Relaxed structures: amorphous Bi15Nb15Zr6Te64 oxide

A learned potential made each cell by melting and quenching, and DFT then relaxed it at 0 K.

A cell of the glass, with its volume free (Bi5Nb5O66Te21Zr2), relaxed in r2SCAN+rVV10:
99
Lattice="11.5628 0 0 0 11.5628 0 0 0 11.5628" pbc="T T T"
O 2.021 11.314 0.029
Te 2.039 4.491 0.107
O 9.364 6.328 0.074
O 8.897 9.157 0.077
Te 3.647 0.641 0.179
O 4.376 4.125 0.214
O 6.631 5.572 0.222
O 3.81 8.851 0.284
O 6.197 10.143 0.336
O 6.615 2.74 0.837
Nb 10.141 4.314 0.865
Te 10.006 7.893 0.924
O 10.494 2.578 0.987
Te 11.287 0.089 1.272
Nb 7.696 10.761 1.344
Te 5.804 4.367 1.43
O 2.972 1.57 1.836
O 2.124 5.402 1.816
Bi 3.338 7.46 1.913
O 0.278 9.832 1.908
O 8.516 4.485 2.119
O 9.573 11.196 2.052
O 5.545 7.177 2.346
O 6.838 0.216 2.503
O 10.949 5.133 2.452
O 7.595 9.103 2.706
O 0.999 7.487 2.874
O 2.849 9.357 3.038
O 1.122 3.326 3.181
O 4.095 3.833 3.202
Nb 2.867 2.518 3.457
Zr 1.202 5.346 3.634
Te 1.028 9.219 3.584
Te 6.669 7.783 3.696
Te 9.226 4.457 3.905
O 9.085 6.398 4.073
Te 4.766 11.271 4.112
O 3.079 6.379 4.328
O 8.564 1.598 4.375
Te 11.332 1.73 4.36
O 5.319 9.037 4.414
O 1.567 1.18 4.531
O 4.147 1.456 4.547
O 7.381 4.148 4.485
Te 6.836 2.259 4.646
O 10.44 8.722 4.55
Bi 8.804 10.865 4.737
O 10.816 0.001 5.034
O 0.114 6.214 5.133
O 6.335 0.069 5.176
O 2.396 4.051 5.196
Te 3.995 5.246 5.565
Te 10.122 7.165 5.573
O 3.76 10.6 5.573
O 5.2 6.973 5.929
O 11.313 2.706 5.964
Te 4.081 8.643 5.986
O 7.91 8.686 5.992
O 9.421 4.925 6.072
O 7.092 2.329 6.576
O 8.629 11.484 6.847
Te 1.169 11.01 7.04
O 2.972 5.854 7.098
O 5.393 9.269 7.235
Bi 1.816 3.201 7.353
Te 9.828 3.782 7.508
Te 7.084 0.652 7.609
Te 7.026 8.258 7.569
O 4.089 3.007 7.684
O 2.531 9.948 7.809
O 1.583 1.044 7.873
O 11.467 4.482 8.038
O 0.027 10.418 8.442
O 8.914 5.143 8.561
O 7.456 9.694 8.698
O 9.933 8.14 8.85
O 1.171 7.315 8.86
O 8.197 1.41 8.957
Nb 3.151 6.213 9.059
O 4.817 5.521 9.192
O 3.693 8.021 9.317
Zr 4.512 3.322 9.514
O 2.485 4.312 9.465
Bi 9.629 10.241 9.5
O 6.646 3.769 9.591
Te 11.08 6.785 9.557
Bi 2.067 9.554 9.922
O 4.211 10.576 9.986
O 5.769 1.567 10.075
Te 7.63 5.341 10.084
O 3.2 1.966 10.52
Te 5.2 9.092 10.608
Nb 7.387 2.086 10.719
O 8.688 3.883 10.93
O 2.595 6.218 11.043
O 10.953 11.113 11.13
O 11.404 8 11.151
O 0.136 4.934 11.372
O 8.093 0.512 11.505

A cell of the glass, with its volume free (Bi5Nb5O66Te21Zr2), relaxed in r2SCAN+rVV10:
99
Lattice="11.5541 0 0 0 11.5541 0 0 0 11.5541" pbc="T T T"
Te 6.606 2.731 0.229
Zr 6.334 7.503 0.237
Te 0.849 5.845 0.297
O 7.554 1.081 0.418
O 5.563 5.34 0.608
Te 0.078 10.451 0.75
O 0.352 1.136 0.778
O 2.761 5.398 0.863
Nb 3.507 11.194 0.88
O 0.426 3.687 0.978
O 11.038 8.643 0.998
O 2.924 1.291 1.119
O 7.694 3.581 1.452
O 7.623 6.499 1.546
Te 9.387 7.525 1.454
O 1.819 10.24 1.487
Te 10.801 2.364 1.65
O 4.808 10.83 2.129
O 10.496 11.092 2.131
O 8.587 8.801 2.598
O 5.489 7.134 2.819
Bi 6.671 5.108 2.888
Te 6.096 0.743 3.105
O 4.387 4.746 3.238
O 11.459 2.35 3.407
O 7.68 11.209 3.361
O 4.279 1.999 3.588
Te 3.693 6.585 3.552
Zr 9.52 10.321 3.766
O 1.202 6.657 3.913
O 11.102 9.023 3.88
Bi 6.389 8.759 4.227
O 6.909 2.215 4.34
O 9.799 6.49 4.274
O 1.448 0.233 4.423
O 4.151 8.588 4.466
O 5.36 11.276 4.513
Te 2.741 10.038 4.598
Te 4.483 3.247 4.933
O 10.246 0.29 5.013
Te 0.112 7.639 5.014
O 8.277 4.316 5.081
O 7.055 6.748 5.06
Te 0.229 1.39 5.154
O 2.606 3.709 5.362
O 4.009 6.153 5.391
O 8.717 9.237 5.456
O 1.611 8.912 5.602
Te 8.705 6.036 5.733
Te 7.942 2.321 5.957
O 3.439 10.719 6.229
O 4.462 1.733 6.336
O 7.164 0.511 6.423
O 6.056 9.518 6.474
Nb 5.428 11.285 6.478
Te 2.522 5.206 6.648
O 0.651 0.43 7.132
O 6.76 3.041 7.147
Te 8.717 9.695 7.302
O 10.499 8.913 7.478
O 1.032 4.204 7.584
O 3.932 4.48 7.646
O 7.171 5.48 7.882
Bi 5.74 7.368 7.859
O 7.909 8.187 8.045
O 0.103 6.588 8.222
O 5.045 0.117 8.333
Bi 4.831 2.552 8.329
Te 2.086 11.528 8.263
O 9.562 4.456 8.466
O 2.71 1.716 8.698
O 3.415 7.024 8.659
O 1.369 9.085 8.873
Te 10.61 1.055 8.996
Nb 11.4 4.693 8.991
O 4.792 9.078 9.028
Te 11.283 8.197 9.14
Te 8.043 5.291 9.493
O 9.876 10.684 9.501
O 11.393 2.777 9.586
O 7.284 11.236 9.629
O 0.715 0.305 9.694
O 6.364 6.736 9.95
Nb 3.072 8.257 9.947
O 7.214 3.56 10.077
Nb 5.425 10.616 10.056
O 1.472 4.75 10.325
O 9.593 1.296 10.629
O 10.789 5.705 10.596
O 3.314 10.219 10.636
O 1.462 7.384 10.782
O 3.994 3.336 10.904
Bi 1.863 2.471 10.987
Te 4.046 5.227 11.006
Te 8.594 11.192 10.993
O 4.873 0.476 11.138
O 4.166 7.644 11.373
O 6.116 9.52 11.418
O 8.443 8.14 11.479

A cell of the glass, with its volume free (Bi5Nb5O68Te22Zr2), relaxed in r2SCAN+rVV10:
102
Lattice="11.6883 0 0 0 11.6883 0 0 0 11.6883" pbc="T T T"
O 4.206 3.684 0.158
Te 10.832 0.141 0.42
O 10.719 4.606 0.442
O 11.421 8.978 0.401
Te 2.676 4.715 0.467
O 2.488 8.473 0.841
Te 7.314 0.755 0.857
O 5.269 9.486 1.158
Te 8.754 8.762 1.378
O 8.812 10.66 1.384
O 10.485 1.641 1.467
Te 9.213 3.865 1.498
Te 2.605 10.385 1.646
O 8.512 5.641 1.666
Te 0.687 7.881 1.866
O 3.395 5.516 2.002
O 6.11 0.307 2.187
O 1.763 0.461 2.362
O 1.03 9.689 2.512
Te 6.602 5.572 2.61
O 7.081 3.718 2.708
O 7.452 8.591 2.727
Te 2.651 1.998 2.995
Te 5.544 9.422 3.009
O 10.219 3.785 3.052
O 4.919 7.66 3.204
O 10.873 8.029 3.233
O 3.619 10.113 3.183
O 8.363 1.616 3.31
O 1.983 7.344 3.456
O 1.085 2.706 3.721
Bi 10.529 1.599 3.764
Nb 3.473 6.342 3.891
O 5.248 5.146 4.022
Te 6.747 2.035 4.137
O 7.608 6.15 4.126
O 3.459 1.271 4.484
O 2.72 4.861 4.712
Te 10.147 6.858 4.659
O 9.684 11.171 4.838
O 0.877 11.549 5.244
Te 8.041 10.435 5.266
O 7.104 0.438 5.375
Bi 0.779 4.229 5.46
O 10.143 2.861 5.558
O 7.241 3.185 5.622
O 9.367 8.259 5.57
O 0.04 6.666 5.73
O 3.983 7.117 5.741
Te 11.629 10.011 5.784
Bi 6.654 5.429 5.888
Bi 2.683 0.425 6.368
O 8.842 5.265 6.516
O 4.598 9.885 6.49
O 1.114 2.23 6.62
O 6.674 7.829 6.776
O 3.924 2.263 6.938
O 1.374 9.283 6.859
Te 9.266 3.495 7.051
Nb 4.725 8.226 7.066
O 8.157 10.313 7.191
O 10.83 10.766 7.298
O 2.006 4.579 7.368
Te 3.834 4.043 7.515
O 11.032 4.125 7.658
Bi 1.154 7.298 7.704
Te 6.262 1.322 7.94
Te 8.07 8.387 8.123
O 10.674 1.642 8.408
Te 0.575 2.652 8.413
O 5.222 6.053 8.395
O 10.892 7.706 8.526
O 3.478 8.071 8.482
O 1.689 0.754 8.595
O 7.951 0.926 8.655
Zr 9.7 11.514 8.797
O 6.027 2.98 8.882
O 6.556 9.174 9.032
O 5.075 0.636 9.247
O 3.512 3.544 9.317
O 7.72 6.666 9.36
O 9.324 9.585 9.619
O 1.28 8.375 9.881
O 11.576 10.706 9.909
O 0.558 5.36 9.995
Te 6.109 5.948 10.008
Nb 11.058 8.72 10.143
Te 1.775 11.563 10.238
Nb 4.645 2.263 10.42
Te 10.466 5.348 10.356
Zr 3.167 8.03 10.537
O 4.182 9.795 10.584
O 9.586 0.579 10.799
O 5.296 7.493 10.775
O 3.222 1.194 10.924
O 3.122 6.038 10.948
Nb 6.01 9.506 10.929
O 10.243 7.094 11.02
O 0.674 1.115 11.202
O 6.79 11.174 11.203
O 6.093 1.994 11.597
O 7.531 8.486 11.66

A cell of the glass, with its volume free (Bi5Nb5O66Te21Zr2), relaxed in r2SCAN+rVV10:
99
Lattice="11.7301 0 0 0 11.7301 0 0 0 11.7301" pbc="T T T"
Nb 5.09 8.122 0.072
O 10.084 0.955 0.634
O 4.702 9.915 0.764
O 3.163 0.397 0.964
O 6.534 7.512 0.963
O 6.439 4.51 1.116
Te 2.442 2.168 1.163
O 4.191 2.898 1.207
Te 9.719 2.858 1.308
O 0.786 4.46 1.344
O 3.889 7.223 1.353
Nb 6.098 2.55 1.613
O 5.842 0.557 1.715
O 9.319 4.988 1.748
O 8.043 2.324 1.97
O 10.982 7.166 2.055
Te 0.666 8.307 2.428
Te 4.76 10.932 2.42
O 11.321 9.899 2.529
Te 4.131 5.819 2.581
O 10.597 2.605 2.917
O 2.135 2.106 3.027
O 6.181 9.826 3.017
Te 0.34 11.659 2.98
O 5.748 2.771 3.401
Te 9.872 5.765 3.364
O 2.61 6.356 3.53
O 5.512 6.505 3.626
O 8.538 7.057 3.623
O 1.835 11.047 3.876
O 0.728 8.107 4.291
Te 1.163 4.151 4.378
O 8.571 4.607 4.415
O 11.043 0.142 4.536
O 5.871 0.181 4.514
Zr 7.124 5.982 4.783
Te 7.105 10.479 4.756
O 3.606 8.641 4.887
Bi 3.204 1.013 5.099
Bi 10.002 1.997 5.19
O 2.725 3.578 5.263
Bi 6.608 2.268 5.367
Nb 2.141 7.253 5.439
O 11.723 3.212 5.513
O 0.912 5.691 5.54
O 6.03 4.471 5.612
O 7.959 0.105 6.035
O 5.995 9.56 6.017
O 3.533 6.13 6.068
O 4.718 2.233 6.327
O 1.623 1.239 6.512
O 7.491 6.872 6.535
Zr 4.25 4.322 6.565
Te 4.036 9.262 6.61
O 3.435 11.006 6.569
O 2.057 8.382 6.914
O 10.746 0.833 7.107
O 8.857 3.036 7.076
Te 0.593 11.453 7.063
Te 10.91 5.39 7.481
O 10.57 7.266 7.617
O 8.228 9.268 7.652
Te 6.982 7.9 8.027
Bi 8.828 11.494 7.992
O 5.287 5.39 8.134
O 10.619 10.017 8.201
O 3.246 3.833 8.37
O 6.705 2.523 8.507
O 0.715 5.337 8.496
O 1.02 0.024 8.885
Nb 8.549 3.299 8.879
O 9.868 4.767 8.958
Nb 9.949 8.478 9.01
Te 1.594 2.871 9.129
O 8.286 7.268 9.248
O 6.813 11.607 9.555
O 9.216 1.813 9.663
Te 4.234 5.201 9.664
Te 5.555 1.856 9.839
O 2.755 1.774 10.112
Te 1.681 7.926 10.121
O 11.178 7.922 10.227
O 8.938 9.923 10.278
O 4.993 3.661 10.41
O 7.673 4.301 10.355
O 3.651 7.951 10.379
O 6.246 9.122 10.42
O 11.697 2.425 10.487
O 1.836 4.164 10.572
Te 10.991 0.668 10.693
O 5.699 6.26 10.743
Bi 2.565 11.286 10.662
Te 7.333 10.549 11.02
O 1.5 9.378 11.254
O 6.566 1.9 11.394
Te 0.342 5.068 11.421
O 1.507 6.617 11.533
Te 7.366 5.664 11.642
O 0.818 0.194 11.691

A cell of the glass, with its volume free (Bi5Nb5O66Te21Zr2), relaxed in r2SCAN+rVV10:
99
Lattice="11.5191 0 0 0 11.5191 0 0 0 11.5191" pbc="T T T"
Te 7.171 8.099 0
Bi 6.825 4.117 0.163
Nb 10.295 4.525 0.269
O 5.062 10.892 0.384
Bi 10.137 0.322 0.803
Te 3.328 11.398 0.924
Te 6.514 0.657 1.25
O 8.847 4.524 1.429
O 3.161 6.455 1.41
O 10.53 8.117 1.408
O 0.165 4.155 1.493
O 7.609 2.221 1.712
O 4.897 1.634 1.771
O 2.633 3.1 1.834
O 7.842 7.918 1.844
O 5.527 4.279 2.046
O 8.836 10.518 1.967
O 0.576 1.406 2.125
O 3.56 10.295 2.483
Te 4.888 6.275 2.625
Te 9.426 8.858 2.681
Nb 0.94 2.987 2.894
Nb 4.193 3.147 2.959
Te 5.314 9.391 3.149
O 6.323 11.44 3.107
O 9.881 2.555 3.23
Te 1.254 9.05 3.165
O 11.162 10.038 3.328
Te 8.146 3.337 3.36
O 3.826 5.112 3.632
O 0.495 7.327 3.556
O 4.183 7.85 3.673
O 0.346 4.747 4.094
O 2.592 3.02 4.195
O 6.267 5.921 4.243
O 5.139 2.319 4.393
O 6.826 8.682 4.493
O 7.825 1.822 4.56
O 4.915 10.322 4.743
Bi 9.99 0.958 4.772
O 0.362 2.114 4.789
O 8.897 4.515 4.925
Te 1.24 6.124 4.925
Te 7.654 7.035 4.883
O 1.848 9.231 4.936
O 2.557 0.335 4.964
Zr 6.099 0.631 5.05
O 7.763 11.143 5.923
Bi 2.083 2.155 6.061
O 11.285 6.736 6.09
Te 3.27 10.565 6.097
O 9.692 9.15 6.23
Te 10.098 4.112 6.336
O 9.782 2.234 6.517
O 4.722 0.372 6.623
O 1.518 4.579 6.606
O 7.08 6.927 6.678
Bi 5.433 5.322 7.081
Te 8.436 10.011 7.262
Te 0.125 8.25 7.418
O 8.597 4.413 7.483
O 4.378 7.141 7.524
O 2.094 11.287 7.583
Te 5.219 8.741 8.016
O 9.686 11.306 7.965
O 1.443 6.997 8.193
O 7.328 1.272 8.35
O 3.598 4.784 8.395
Nb 1.306 5.095 8.391
O 4.964 2.651 8.645
O 11.055 4.912 8.556
O 10.349 7.86 8.685
O 6.591 5.116 8.855
O 3.705 9.505 8.912
Te 9.088 1.402 8.952
O 1.514 3.054 8.978
Te 8.418 5.599 9.04
Te 5.379 0.932 9.346
O 0.834 9.366 9.303
Nb 2.142 10.646 9.421
O 6.185 8.168 9.464
O 0.759 0.568 9.938
O 3.475 0.756 10.022
Te 3.828 3.774 9.969
O 8.773 4.136 10.22
O 2.103 5.236 10.448
O 8.748 0.528 10.573
Te 1.195 2.235 10.655
O 8.74 8.646 10.715
O 10.906 2.767 10.837
O 5.994 1.841 10.912
O 4.871 5.008 10.893
Zr 10.859 8.383 10.852
O 10.486 6.154 11.075
O 7.432 6.274 11.148
Te 2.838 6.919 11.13
O 2.515 10.097 11.338
O 11.02 10.242 11.427
O 1.185 7.615 11.464

A cell of the glass, with its volume free (Bi5Nb5O68Te22Zr2), relaxed in r2SCAN+rVV10:
102
Lattice="11.6618 0 0 0 11.6618 0 0 0 11.6618" pbc="T T T"
Bi 8.21 0.309 0.187
Te 6.899 3.868 0.216
O 11.109 3.011 0.527
O 8.073 5.313 0.703
O 3.562 7.632 0.837
Te 0.136 4.717 0.927
O 7.707 2.557 1.32
Te 1.971 10.352 1.466
O 6.846 11.073 1.592
O 9.907 0.493 1.762
O 5.747 4.341 1.799
Te 3.914 3.756 1.944
O 1.159 0.316 2.074
O 0.316 9.621 2.11
O 2.968 5.373 2.227
O 9.692 7.349 2.197
O 10.821 4.834 2.486
Bi 9.627 2.461 2.604
O 1.051 7.239 2.598
Zr 3.196 7.304 3.02
O 5.638 1.695 3.233
O 4.773 10.879 3.19
Te 8.989 5.845 3.278
O 5.167 7.426 3.38
Nb 11.274 8.032 3.427
Nb 11.317 11.308 3.436
O 2.795 9.274 3.547
Te 6.595 11.476 3.484
O 10.328 9.712 3.832
O 4.33 3.823 3.911
Te 6.357 3.229 4.111
O 6.957 9.498 4.065
O 8.048 2.065 4.196
O 7.722 6.882 4.206
O 10.456 1.162 4.292
O 1.441 3.196 4.277
O 10.361 6.499 4.448
O 0.845 11.112 4.705
Te 3.694 10.618 4.79
O 2.818 6.752 4.941
Te 6.192 7.985 4.85
O 9.625 3.964 5.025
O 0.488 8.137 5.162
Te 2.838 2.576 5.266
O 5.36 0.052 5.538
O 4.534 9.138 5.576
Te 11.25 4.543 5.791
Zr 9.224 1.789 5.925
O 6.029 2.685 5.891
Te 2.068 7.861 6.237
O 3.118 4.075 6.433
O 7.798 0.42 6.471
O 6.514 5.105 6.516
O 1.763 1.797 6.719
O 9.246 8.341 6.662
O 11.032 2.891 6.796
O 10.416 0.463 6.945
Te 10.742 9.732 7.03
Te 6.149 0.007 7.316
O 10.523 5.51 7.282
O 1.673 6.314 7.271
Te 8.462 6.839 7.46
O 3.668 11.274 7.52
O 8.422 2.813 7.605
Nb 6.4 3.72 7.594
O 4.376 6.869 7.582
Nb 0.303 1.239 7.746
O 0.215 8.359 7.788
O 0.661 10.891 7.844
Nb 3.162 5.098 8.032
O 5.823 1.669 8.148
O 6.961 7.906 8.114
O 4.849 4.281 8.599
O 9.791 9.905 8.71
O 7.611 4.678 8.981
Bi 11.578 6.591 9.042
Te 2.664 10.795 8.981
O 1.968 4.389 9.134
Te 5.442 7.14 9.117
Te 9.255 3.6 9.165
O 9.375 6.942 9.162
O 1.736 0.837 9.261
O 11.102 1.966 9.303
O 4.927 8.935 9.611
O 3.363 6.635 9.77
Te 3.912 1.948 10.342
O 3.918 11.644 10.325
Te 10.78 10.056 10.39
O 8.438 2.582 10.467
O 6.802 10.793 10.468
O 11.269 8.28 10.636
Bi 0.505 1.279 11.269
O 10.776 5.672 11.342
Te 5.687 9.62 11.348
O 1.333 10.52 11.369
Te 2.796 6.206 11.529
O 6.794 8.104 11.474
O 9.302 9.874 11.525
O 2.439 2.147 11.576
O 3.956 4.721 11.623
Bi 8.932 7.287 11.6
O 5.209 2.07 11.657
